Relaxed crystal structures

In2GaAlP4 (I-42m), relaxed in r2SCAN:
{"group": "I-42m", "cell": {"a": 5.669, "c": 11.415}, "sites": [["Al", "2a", 0, 0, 0], ["Ga", "2b", 0, 0, 0.5], ["In", "4d", 0, 0.5, 0.25], ["P", "8i", 0.25, 0.25, 0.3859]]}

MgIn2SiP4 (I-42m), relaxed in r2SCAN:
{"group": "I-42m", "cell": {"a": 5.809, "c": 11.017}, "sites": [["Mg", "2a", 0, 0, 0], ["Si", "2b", 0, 0, 0.5], ["In", "4d", 0, 0.5, 0.25], ["P", "8i", 0.2286, 0.2286, 0.3861]]}

CdIn2SiP4 (I-42m), relaxed in r2SCAN:
{"group": "I-42m", "cell": {"a": 5.802, "c": 11.145}, "sites": [["Cd", "2a", 0, 0, 0], ["Si", "2b", 0, 0, 0.5], ["In", "4d", 0, 0.5, 0.25], ["P", "8i", 0.226, 0.226, 0.3843]]}
